Relaxed surfaces of Cs6K6Ta6Ge8Si4O45 (C2)

Miller indices refer to the conventional cell with roughly a = 9.6 Å, b = 16.2 Å, c = 16.3 Å, beta = 101.8°. A slab's termination, or an adsorbate's site, needn't be the most stable one. Unless it was free, the lattice is the bulk crystal's, which may come from another functional.

A (11-1) slab (24 Cs, 32 Ge, 24 K, 180 O, 16 Si and 24 Ta atoms), relaxed in r2SCAN with the first 140 atoms held:
300
Lattice="17.1839 0 0 -3.5226 18.5061 0 0 0 32.072" pbc="T T F"
Ta 0.631 8.124 12.494
Ta -1.13 17.377 12.494
O 14.186 0.493 12.805
O 12.425 9.746 12.805
O 13.07 5.2 13.011
O 11.309 14.453 13.011
O 8.829 2.027 13.148
Si -0.287 4.875 13.13
O -0.53 6.477 13.105
O 7.067 11.281 13.148
Si -2.048 14.128 13.13
O -2.292 15.73 13.105
O 2.162 7.229 13.222
Cs 7.546 7.884 13.168
O 0.401 16.482 13.222
Cs 5.785 17.137 13.168
O 11.503 1.002 13.414
K -0.299 1.714 13.351
O 2.503 2.716 13.448
O 15.423 4.152 13.352
O 9.742 10.255 13.414
K -2.06 10.968 13.351
O 0.741 11.969 13.448
O 13.661 13.405 13.352
O 10.324 5.787 13.527
O 8.563 15.04 13.527
K 13.92 7.587 13.868
K 12.159 16.84 13.868
Cs 6.132 1.263 13.987
Cs 4.371 10.516 13.987
Si 13.948 4.349 14.081
Si 12.187 13.602 14.081
O 0.286 8.987 14.235
O -1.475 18.24 14.235
O 13.452 2.824 14.277
O 4.827 7.565 14.256
O 11.691 12.077 14.277
O 3.065 16.818 14.256
O 0.591 4.422 14.42
O -1.17 13.675 14.42
Ta 13.045 0.874 14.523
Ta 11.283 10.127 14.523
O 3.337 5.171 14.643
Ge 3.282 6.948 14.564
O 1.576 14.424 14.643
Ge 1.521 16.201 14.564
O 11.176 8.201 14.733
O 9.415 17.454 14.733
Ta 2.334 3.632 15.146
Ge 10.379 6.666 15.075
Ta 0.573 12.885 15.146
Ge 8.618 15.919 15.075
O 14.835 0.792 15.519
O 14.192 5.18 15.452
O 13.073 10.045 15.519
O 12.43 14.433 15.452
Ge 1.51 0.364 15.75
Ge -0.251 9.617 15.75
O 1.087 2.051 15.771
Cs 9.34 3.342 15.786
O 8.835 6.733 15.761
O -0.674 11.305 15.771
Cs 7.579 12.595 15.786
O 7.074 15.986 15.761
O 3.819 2.661 15.869
O 15.423 8.686 15.858
O 2.058 11.914 15.869
O 13.661 17.939 15.858
O 11.499 5.679 16.026
K -0.259 6.416 15.985
O 2.485 7.475 16.046
O 9.738 14.932 16.026
K -2.02 15.669 15.985
O 0.724 16.728 16.046
O 12.074 1.223 16.131
O 10.312 10.476 16.131
K 15.715 3.108 16.512
K 13.953 12.361 16.512
Cs 6.115 5.981 16.61
Cs 4.354 15.234 16.61
O 6.564 3.013 16.731
Ge 13.913 9.089 16.704
O 4.802 12.266 16.731
Ge 12.151 18.343 16.704
O 1.932 4.471 16.925
O 0.171 13.724 16.925
O 13.375 7.471 16.976
O 11.614 16.724 16.976
Ge 5.042 2.382 17.118
Ge 3.281 11.636 17.118
O 5.11 0.616 17.229
Ta 13.03 5.538 17.171
O 0.588 9.121 17.19
O 3.349 9.869 17.229
Ta 11.269 14.791 17.171
O -1.173 18.374 17.19
O 12.863 3.63 17.34
O 11.102 12.883 17.34
Ge 12.142 2.068 17.686
Ge 10.38 11.321 17.686
Ta 2.378 8.322 17.789
Ta 0.617 17.575 17.789
O 16.097 0.752 18.122
O 14.335 10.005 18.122
O 14.816 5.353 18.2
O 13.055 14.606 18.2
O 10.62 2.076 18.426
Si 1.479 5.06 18.362
O 1.237 6.664 18.38
Cs 9.29 8.075 18.403
O 8.859 11.329 18.426
Si -0.283 14.313 18.362
O -0.525 15.917 18.38
Cs 7.529 17.328 18.403
O 3.919 7.45 18.486
O 2.158 16.703 18.486
O 13.365 1.159 18.586
K 1.469 1.94 18.623
O 4.321 2.92 18.625
O 0 4.347 18.575
O 11.604 10.412 18.586
K -0.292 11.194 18.623
O 2.56 12.173 18.625
O -1.761 13.601 18.575
O 12.058 5.903 18.782
O 10.297 15.156 18.782
K -1.463 7.776 19.123
K -3.224 17.029 19.123
Cs 7.844 1.45 19.207
Cs 6.083 10.704 19.207
Si 15.705 4.546 19.292
Si 13.944 13.799 19.292
O 6.594 7.77 19.497
O 4.833 17.023 19.497
O 15.252 3.016 19.558
O 2.368 4.564 19.626
O 1.971 9.15 19.571
O 13.491 12.269 19.558
O 0.607 13.817 19.626
O 0.209 18.403 19.571
O 1.136 7.331 7.939
O -0.714 16.668 7.896
O 10.561 5.668 8.186
O 11.406 1.189 8.287
K 12.232 7.987 8.385
O 7.823 10.273 8.38
Ge 11.902 4.531 8.533
Cs 1.516 10.049 8.516
K 11.149 16.683 8.511
Cs 3.385 0.823 8.557
O 7.943 13.906 8.702
Ge 9.664 13.422 8.803
O 9.554 8.105 8.863
O 7.349 16.861 8.905
O 10.1 11.719 9.044
O 7.667 5.79 9.054
O -0.041 4.948 9.216
Ge 9.226 6.377 9.176
Ge 0.211 6.788 9.212
O -1.761 14.222 9.184
Ge -1.543 16.052 9.2
O -1.388 7.726 9.384
Ta 9.236 9.952 9.369
O -3.209 16.934 9.408
Ta 11.294 0.076 9.616
O 0.346 1.211 9.57
O -1.466 10.486 9.613
Ge 7.04 15.212 9.589
O 5.434 14.829 9.87
O 10.499 14.342 10.082
Ta 0.233 3.287 10.188
O 12.376 5.027 10.193
Cs 5.678 11.823 10.202
Ta -1.522 12.556 10.17
Si 15.363 9.056 10.31
Si 13.648 18.318 10.302
O 13.031 0.074 10.385
O 11.22 9.543 10.382
O 12.007 18.194 10.549
O 2.126 2.827 10.606
O 13.738 8.873 10.556
O 0.369 12.08 10.604
O 13.975 12.21 10.599
O 15.775 2.846 10.692
Cs 7.463 3.455 10.679
O 9.818 5.982 10.843
O 0.887 7.151 10.813
O -0.887 16.44 10.795
K 14.784 5.775 10.931
K 13.073 14.851 10.905
O 10.245 0.898 10.955
O 8.421 10.175 11.041
O 8.041 15.367 11.031
Cs 3.621 5.699 11.069
Cs 2.444 14.932 11.201
K 13.407 2.707 11.311
K 11.659 11.924 11.334
Si 12.289 8.913 11.401
Si 10.654 18.093 11.467
O 4.78 2.902 11.594
O 3.042 12.08 11.592
O 3.252 0.479 11.832
O 0.421 4.291 11.818
O 12.046 7.331 11.753
O -1.15 8.864 11.783
O 1.477 9.722 11.822
O -1.363 13.535 11.813
O 10.432 16.53 11.774
O -2.907 18.138 11.788
Ge 3.234 2.268 11.901
O 10.996 3.513 11.946
Ta 11.308 5.511 11.915
Ge 1.469 11.516 11.894
O 9.245 12.793 11.957
Ta 9.566 14.725 11.977
Ge 10.347 1.965 12.451
Ge 8.592 11.218 12.483
Ta 14.921 1.025 19.772
O 5.179 5.304 19.756
Ge 5.086 7.058 19.759
Ta 13.113 10.314 19.761
O 3.422 14.572 19.75
Ge 3.314 16.33 19.766
O 12.879 8.359 19.917
O 11.098 17.621 19.946
Ge 12.028 6.857 20.318
Ge 10.277 16.074 20.333
Ta 4.097 3.773 20.374
Ta 2.353 13.055 20.367
O 15.974 5.517 20.599
O 14.927 10.153 20.586
O 14.214 14.761 20.59
O 16.581 0.882 20.751
O 10.454 6.959 20.943
Si 3.242 0.491 20.992
O 3.07 2.106 20.963
Si 1.541 9.772 21.014
O 1.338 11.372 20.97
O 8.712 16.284 20.955
O 4.187 7.674 21.14
O 2.367 16.906 21.128
O -1.783 18.34 21.147
O 5.599 2.975 21.275
K 1.674 6.582 21.321
O 3.871 12.253 21.258
K -0.166 15.817 21.308
O 13.87 1.352 21.423
Cs 10.372 3.548 21.398
O 0.025 9.167 21.389
O 12.288 10.604 21.447
O 12.995 6.06 21.633
O 11.229 15.29 21.644
Si -1.526 9.42 21.8
Si 0.297 0.118 21.922
O 3.575 4.83 21.924
O 1.828 14.079 21.938
O 13.337 17.09 21.924
O 15.046 7.928 21.981
Cs 5.943 15.579 22.027
Ta 14.877 5.973 22.144
Cs 7.668 6.382 22.127
Cs 9.142 12.277 22.077
O 2.441 9.201 22.219
Ta 13.118 15.147 22.182
O 0.61 18.43 22.217
O 14.641 3.951 22.351
O 12.989 13.163 22.376
Ge 13.596 2.643 22.523
O 4.294 18.088 22.536
O 6.117 8.769 22.653
O 6.274 12.569 22.716
O 7.936 3.35 22.751
Ta 4.369 8.574 22.815
Ta 2.566 17.843 22.787
Ge 6.304 2.887 22.922
Ge 12.716 11.542 22.906
Ge 4.63 12.15 22.881
O -1.587 10.457 23.118
O 0.422 0.975 23.236
Cs 9.704 17.66 23.416
O 5.917 1.261 23.538
O 4.233 10.526 23.514
O 12.368 2.384 23.594
Ge 3.927 5.094 23.639
O 14.198 10.615 23.644
Ge 2.227 14.376 23.64
O 15.669 5.912 23.717
Cs 11.707 8.319 23.667
K 0.121 3.625 23.839
O 4.145 6.909 23.805
O 13.86 15.224 23.793
O 2.444 16.181 23.801
O 5.442 4.164 23.88
O 3.734 13.406 23.85
K 3.063 1.726 24.02
K 1.593 11.167 24.021
O 11.54 11.197 24.055
O 2.611 4.43 24.488
K -1.641 13.336 24.458
O 0.946 13.736 24.558

A (11-1) slab (24 Cs, 32 Ge, 24 K, 180 O, 16 Si and 24 Ta atoms), relaxed in r2SCAN with the first 140 atoms held:
300
Lattice="17.1839 0 0 -3.5226 18.5061 0 0 0 32.072" pbc="T T F"
Ta 0.631 8.124 12.494
Ta -1.13 17.377 12.494
O 14.186 0.493 12.805
O 12.425 9.746 12.805
O 13.07 5.2 13.011
O 11.309 14.453 13.011
O 8.829 2.027 13.148
Si -0.287 4.875 13.13
O -0.53 6.477 13.105
O 7.067 11.281 13.148
Si -2.048 14.128 13.13
O -2.292 15.73 13.105
O 2.162 7.229 13.222
Cs 7.546 7.884 13.168
O 0.401 16.482 13.222
Cs 5.785 17.137 13.168
O 11.503 1.002 13.414
K -0.299 1.714 13.351
O 2.503 2.716 13.448
O 15.423 4.152 13.352
O 9.742 10.255 13.414
K -2.06 10.968 13.351
O 0.741 11.969 13.448
O 13.661 13.405 13.352
O 10.324 5.787 13.527
O 8.563 15.04 13.527
K 13.92 7.587 13.868
K 12.159 16.84 13.868
Cs 6.132 1.263 13.987
Cs 4.371 10.516 13.987
Si 13.948 4.349 14.081
Si 12.187 13.602 14.081
O 0.286 8.987 14.235
O -1.475 18.24 14.235
O 13.452 2.824 14.277
O 4.827 7.565 14.256
O 11.691 12.077 14.277
O 3.065 16.818 14.256
O 0.591 4.422 14.42
O -1.17 13.675 14.42
Ta 13.045 0.874 14.523
Ta 11.283 10.127 14.523
O 3.337 5.171 14.643
Ge 3.282 6.948 14.564
O 1.576 14.424 14.643
Ge 1.521 16.201 14.564
O 11.176 8.201 14.733
O 9.415 17.454 14.733
Ta 2.334 3.632 15.146
Ge 10.379 6.666 15.075
Ta 0.573 12.885 15.146
Ge 8.618 15.919 15.075
O 14.835 0.792 15.519
O 14.192 5.18 15.452
O 13.073 10.045 15.519
O 12.43 14.433 15.452
Ge 1.51 0.364 15.75
Ge -0.251 9.617 15.75
O 1.087 2.051 15.771
Cs 9.34 3.342 15.786
O 8.835 6.733 15.761
O -0.674 11.305 15.771
Cs 7.579 12.595 15.786
O 7.074 15.986 15.761
O 3.819 2.661 15.869
O 15.423 8.686 15.858
O 2.058 11.914 15.869
O 13.661 17.939 15.858
O 11.499 5.679 16.026
K -0.259 6.416 15.985
O 2.485 7.475 16.046
O 9.738 14.932 16.026
K -2.02 15.669 15.985
O 0.724 16.728 16.046
O 12.074 1.223 16.131
O 10.312 10.476 16.131
K 15.715 3.108 16.512
K 13.953 12.361 16.512
Cs 6.115 5.981 16.61
Cs 4.354 15.234 16.61
O 6.564 3.013 16.731
Ge 13.913 9.089 16.704
O 4.802 12.266 16.731
Ge 12.151 18.343 16.704
O 1.932 4.471 16.925
O 0.171 13.724 16.925
O 13.375 7.471 16.976
O 11.614 16.724 16.976
Ge 5.042 2.382 17.118
Ge 3.281 11.636 17.118
O 5.11 0.616 17.229
Ta 13.03 5.538 17.171
O 0.588 9.121 17.19
O 3.349 9.869 17.229
Ta 11.269 14.791 17.171
O -1.173 18.374 17.19
O 12.863 3.63 17.34
O 11.102 12.883 17.34
Ge 12.142 2.068 17.686
Ge 10.38 11.321 17.686
Ta 2.378 8.322 17.789
Ta 0.617 17.575 17.789
O 16.097 0.752 18.122
O 14.335 10.005 18.122
O 14.816 5.353 18.2
O 13.055 14.606 18.2
O 10.62 2.076 18.426
Si 1.479 5.06 18.362
O 1.237 6.664 18.38
Cs 9.29 8.075 18.403
O 8.859 11.329 18.426
Si -0.283 14.313 18.362
O -0.525 15.917 18.38
Cs 7.529 17.328 18.403
O 3.919 7.45 18.486
O 2.158 16.703 18.486
O 13.365 1.159 18.586
K 1.469 1.94 18.623
O 4.321 2.92 18.625
O 0 4.347 18.575
O 11.604 10.412 18.586
K -0.292 11.194 18.623
O 2.56 12.173 18.625
O -1.761 13.601 18.575
O 12.058 5.903 18.782
O 10.297 15.156 18.782
K -1.463 7.776 19.123
K -3.224 17.029 19.123
Cs 7.844 1.45 19.207
Cs 6.083 10.704 19.207
Si 15.705 4.546 19.292
Si 13.944 13.799 19.292
O 6.594 7.77 19.497
O 4.833 17.023 19.497
O 15.252 3.016 19.558
O 2.368 4.564 19.626
O 1.971 9.15 19.571
O 13.491 12.269 19.558
O 0.607 13.817 19.626
O 0.209 18.403 19.571
O 1.14 7.331 7.942
O -0.714 16.663 7.898
O 10.58 5.686 8.181
O 11.411 1.201 8.293
K 12.228 8.03 8.363
O 7.793 10.264 8.393
Ge 11.928 4.557 8.52
Cs 1.512 10.052 8.506
K 11.127 16.67 8.52
Cs 3.38 0.819 8.553
O 7.936 13.909 8.716
O 9.557 8.116 8.849
Ge 9.674 13.439 8.766
O 7.352 16.867 8.901
O 7.683 5.789 9.041
O 10.077 11.721 9.038
O -0.039 4.948 9.218
Ge 9.238 6.388 9.167
Ge 0.212 6.788 9.213
O -1.767 14.22 9.188
Ge -1.546 16.05 9.202
O -1.386 7.726 9.385
Ta 9.222 9.961 9.364
O -3.209 16.934 9.411
Ta 11.294 0.08 9.616
O 0.348 1.213 9.572
O -1.465 10.485 9.612
Ge 7.042 15.218 9.593
O 5.433 14.85 9.887
O 10.489 14.333 10.092
Ta 0.235 3.286 10.189
O 12.377 5.019 10.197
Cs 5.687 11.836 10.198
Ta -1.523 12.554 10.173
Si 15.363 9.056 10.31
Si 13.648 18.319 10.303
O 13.03 0.074 10.389
O 11.218 9.54 10.384
O 12.007 18.2 10.547
O 2.13 2.83 10.606
O 13.738 8.875 10.555
O 0.369 12.079 10.604
O 13.977 12.204 10.61
O 15.777 2.847 10.696
Cs 7.469 3.46 10.67
O 9.824 5.993 10.838
O 0.888 7.151 10.815
O -0.888 16.44 10.797
K 14.782 5.775 10.928
K 13.065 14.848 10.904
O 10.243 0.898 10.957
O 8.422 10.172 11.045
O 8.041 15.385 11.037
Cs 3.618 5.7 11.061
Cs 2.466 14.935 11.193
K 13.406 2.706 11.308
K 11.649 11.924 11.318
Si 12.288 8.913 11.4
Si 10.655 18.092 11.466
O 4.783 2.903 11.6
O 3.043 12.082 11.595
O 3.253 0.48 11.834
O 0.423 4.29 11.82
O 12.052 7.33 11.756
O -1.149 8.864 11.783
O 1.477 9.722 11.824
O -1.359 13.535 11.815
O 10.44 16.53 11.773
O -2.907 18.139 11.789
Ge 3.236 2.269 11.9
O 10.993 3.515 11.948
Ta 11.308 5.513 11.912
Ge 1.47 11.517 11.893
O 9.241 12.794 11.967
Ta 9.566 14.724 11.969
Ge 10.346 1.965 12.45
Ge 8.591 11.218 12.482
Ta 14.921 1.025 19.769
O 5.178 5.304 19.761
Ge 5.085 7.059 19.759
Ta 13.114 10.313 19.758
O 3.422 14.573 19.755
Ge 3.313 16.332 19.766
O 12.88 8.36 19.918
O 11.096 17.623 19.948
Ge 12.032 6.855 20.318
Ge 10.279 16.073 20.332
Ta 4.096 3.773 20.372
Ta 2.352 13.054 20.364
O 15.975 5.517 20.599
O 14.928 10.155 20.587
O 14.215 14.76 20.591
O 16.584 0.881 20.75
O 10.459 6.96 20.946
Si 3.243 0.491 20.992
O 3.067 2.106 20.964
Si 1.542 9.773 21.013
O 1.337 11.373 20.97
O 8.714 16.276 20.956
O 4.184 7.673 21.139
O 2.363 16.902 21.128
O -1.781 18.337 21.15
O 5.596 2.972 21.276
K 1.673 6.584 21.32
O 3.871 12.249 21.252
K -0.164 15.818 21.306
O 13.876 1.356 21.424
Cs 10.362 3.564 21.365
O 0.026 9.167 21.389
O 12.289 10.604 21.448
O 13.001 6.058 21.629
O 11.234 15.289 21.641
Si -1.525 9.421 21.801
Si 0.297 0.118 21.92
O 3.572 4.829 21.926
O 1.829 14.077 21.941
O 13.336 17.091 21.931
O 15.045 7.931 21.984
Cs 9.164 12.319 21.992
Cs 5.943 15.584 22.021
Ta 14.884 5.976 22.145
Cs 7.675 6.39 22.124
O 2.443 9.204 22.219
Ta 13.124 15.146 22.182
O 0.613 18.432 22.216
O 14.645 3.954 22.367
O 12.976 13.166 22.381
Ge 13.583 2.657 22.508
O 4.291 18.109 22.509
O 6.118 8.774 22.638
O 7.934 3.351 22.742
O 6.283 12.566 22.687
Ta 4.373 8.578 22.811
Ta 2.569 17.85 22.782
Ge 6.303 2.885 22.922
Ge 12.72 11.539 22.905
Ge 4.639 12.149 22.871
O -1.582 10.461 23.117
O 0.426 0.976 23.235
Cs 9.657 17.676 23.403
O 5.912 1.264 23.544
O 4.237 10.531 23.513
O 12.332 2.406 23.555
Ge 3.935 5.1 23.637
O 14.205 10.622 23.645
Ge 2.249 14.384 23.635
O 15.691 5.916 23.711
Cs 11.689 8.316 23.656
K 0.121 3.627 23.832
O 4.154 6.912 23.805
O 3.756 13.415 23.84
O 13.894 15.218 23.781
O 2.468 16.186 23.799
O 5.446 4.166 23.881
K 3.075 1.73 24.019
K 1.61 11.17 24.019
O 11.548 11.192 24.059
K -1.619 13.328 24.449
O 2.617 4.437 24.489
O 0.972 13.743 24.565

A (110) slab (12 Cs, 16 Ge, 12 K, 90 O, 8 Si and 12 Ta atoms), relaxed in r2SCAN with the first 71 atoms held:
150
Lattice="9.4192 0 0 -1.7016 16.2455 0 0 0 32.5214" pbc="T T F"
O 4.393 13.444 12.437
Si 2.975 14.212 12.557
O 3.447 15.798 12.612
K -0.195 14.837 12.708
K 7.788 0.4 13.133
Si 4.725 1.045 13.19
O 3.104 1.091 13.236
O 5.665 11.108 13.212
O 1.167 11.393 13.24
Ta 1.689 2.629 13.408
O 0.35 3.988 13.518
Ge 8.022 4.273 13.547
Cs 4.687 6.031 13.935
O 2.168 13.912 13.931
O 7.686 5.872 13.986
O 6.755 13.623 14.008
Cs 7.883 8.771 14.504
O 4.457 8.903 14.548
O 7.359 3.013 14.574
O 5.378 1.119 14.674
O 2.833 3.476 14.671
Ge 4.812 10.553 14.673
O 0.799 1.555 14.851
O 3.453 11.654 14.89
Ta 1.581 12.164 14.93
O -0.259 12.952 15.083
Si 7.755 13.724 15.284
O -1.195 15.312 15.327
K 4.569 14.333 15.377
K 1.473 16.171 15.8
Si 0.073 0.56 15.897
O 7.872 0.626 15.903
O 1.056 10.609 15.91
O 5.991 10.895 15.948
Ta 6.471 2.189 16.067
O 5.123 3.546 16.189
Ge 3.371 3.772 16.333
Cs 0.042 5.523 16.621
O 1.996 13.21 16.643
O 6.985 13.408 16.676
O 3.019 5.343 16.852
Cs 3.224 8.241 17.199
O 2.715 2.454 17.302
O 7.637 3.009 17.35
O -0.054 8.392 17.309
O 0.682 0.62 17.401
Ge 0.239 10.056 17.381
O 5.559 1.194 17.506
O -1.161 11.1 17.56
Ta 6.415 11.638 17.664
O 4.581 12.345 17.831
O 3.77 14.845 17.931
Ge 3.092 13.204 17.993
K -0.114 13.868 18.139
K 6.281 15.705 18.55
O 3.103 0.006 18.607
Ge 4.839 0.104 18.636
O 5.875 10.084 18.647
O 1.361 10.526 18.667
Ta 1.783 1.64 18.792
O 0.459 2.997 18.965
Ge 8.122 3.279 19.03
Cs 4.821 5.079 19.363
O 6.931 12.648 19.394
O 7.805 4.858 19.548
O 2.271 13.034 19.518
Cs 8 7.775 19.913
O 7.455 1.965 19.999
O 3.015 2.409 20.042
O 4.574 7.929 19.975
Ge 4.948 9.576 20.07
O 5.491 11.285 7.855
O 1.7 14.801 8.482
K 2.423 1.926 8.64
Cs 5.54 6.075 8.575
Cs 8.009 10.226 8.829
O 6.129 14.044 8.753
K 4.129 15.82 8.85
Ge 5.162 12.488 8.977
O 2.89 4.489 9.143
O 7.059 3.672 9.232
O 3.426 12.842 9.274
O 4.824 1.822 9.493
O 0.262 0.028 9.566
Ta 1.573 13.436 9.611
O -0.467 13.612 9.599
O 0.208 2.923 9.81
O -0.577 5.868 9.817
Ge 7.498 14.559 9.781
Ge 8.469 4.267 10.124
O 1.04 11.567 10.376
Ta 5.947 2.71 10.545
O 7.422 1.264 10.639
Ge 9.157 1.408 10.582
O 5.795 11.951 10.563
Ge 3.268 4.738 10.806
O 5.01 4.368 10.91
O 3.228 6.39 11.328
Cs 3.51 9.776 11.304
O 1.932 14.154 11.317
O 6.86 14.452 11.416
O -0.386 9.485 11.724
O 7.718 3.874 11.79
Ge 0.101 11.102 11.813
O 2.485 3.586 11.946
O 0.558 1.389 12.132
Cs 0.598 6.9 12.118
O 8.121 12.149 12.13
O 5.478 2.149 12.345
Ta 6.272 12.692 12.267
O 5.445 0.014 20.262
O 0.893 0.583 20.311
O 3.617 10.687 20.339
Ta 1.744 11.254 20.388
O -0.112 11.998 20.552
Si 7.874 12.729 20.708
O -1.026 14.321 20.762
K 4.75 13.451 20.965
K 1.605 15.003 21.074
Si -1.556 15.776 21.257
O 6.267 15.807 21.262
O 6.166 9.795 21.387
Ta 6.677 1.147 21.541
Ge 3.543 2.956 21.647
O 1.195 9.908 21.609
O 5.146 2.294 21.885
O 3.242 4.585 21.92
O 2.358 12.456 21.992
O 7.081 12.471 22.089
Cs 0.154 4.41 22.175
O 7.736 1.839 22.826
O -0.963 15.865 22.821
O 2.53 2.031 22.871
Cs 3.656 7.452 23.016
Ta 6.454 10.608 23.035
O 4.078 15.785 23.036
O 4.614 11.522 23.234
Ge 0.675 9.765 23.329
O -0.959 10.547 23.386
Si 3.052 11.957 23.375
K -0.056 12.992 23.578
O 0.889 8.194 23.845
Ta 1.951 0.605 23.871
O 1.925 10.98 24.062
Si 3.207 15.025 24.115
O 6.026 9.35 24.176
O 3.094 13.42 24.24
O 1.655 15.589 24.236
K 7.862 0.678 25.004
O 1.058 1.088 25.307
